Hexagonal RbIrTe2 from first principles

This crystal was derived from CsIrS2 (P63/mmc; itself a constructed crystal) by replacing S by Te, then replacing Cs by Rb.

Method
We optimised the atoms and lattice with plane-wave r2SCAN in our DFT code, keeping the symmetry. We then ran the hybrid HSE06 (VASP) on the result. For comparison we relaxed it with PBEsol (our DFT code).

Computing times, on virtual CPUs of a shared AMD EPYC server
Method | k-points | One run
r2SCAN (our DFT code) | 7×7×2 | 53 s on 1 CPU
PBEsol (our DFT code) | 7×7×2 | 24 s on 1 CPU
SCAN (GPAW) | 7×7×2 | not given
DSH (our DFT code) | 4×4×1 | 66 s on 1 CPU
HSE06 (VASP) | 4×4×1 | not given
One run is the wall time to compute the 8-atom cell from scratch, at fixed geometry with those k-points, plus any analysis of its bands, orbitals and charges, which differs between methods. One run of DSH (our DFT code) leaves out the run for its permittivity. Semilocal runs correct the energies, forces and stresses of HSE06 (VASP) for a coarse k-mesh, and a single run's time leaves them out.

Spin-orbit coupling is left out of the properties listed below, though the crystal holds Ir and Te. The HSE06 k-mesh is coarse, which can put its gap about 0.05 eV off.

Structure
data_RbIrTe2
_symmetry_space_group_name_H-M 'P63/mmc'
_symmetry_Int_Tables_number 194
_cell_length_a 4.129
_cell_length_b 4.129
_cell_length_c 15.996
_cell_angle_alpha 90
_cell_angle_beta 90
_cell_angle_gamma 120
loop_
_atom_site_label
_atom_site_fract_x
_atom_site_fract_y
_atom_site_fract_z
Te1 0.6667 0.3333 0.0799
Rb1 0.3333 0.6667 0.25
Ir1 0 0 0

Rb has 6 Te at 3.62 Å.

Stability
At 0 K, r2SCAN finds no imaginary vibration at the zone centre.

Properties
Band gap (eV): r2SCAN gives 1.08, HSE06 gives 1.46, PBEsol gives 0.73
Formation energy (eV/atom): r2SCAN gives −0.618, PBEsol gives −0.492
Volume per atom (Å³): r2SCAN gives 29.53, PBEsol gives 28.68
Mean static permittivity: r2SCAN gives 12.5
Bulk modulus (GPa): PBEsol gives 48
Harmonic-mean electron mass (m_e): r2SCAN gives 0.260, HSE06 gives 0.253, PBEsol gives 0.225

In r2SCAN the gap is indirect. In Quantum ESPRESSO, PBEsol gives a formation energy of −0.450 eV/atom (while in our DFT code it gives −0.492 eV/atom).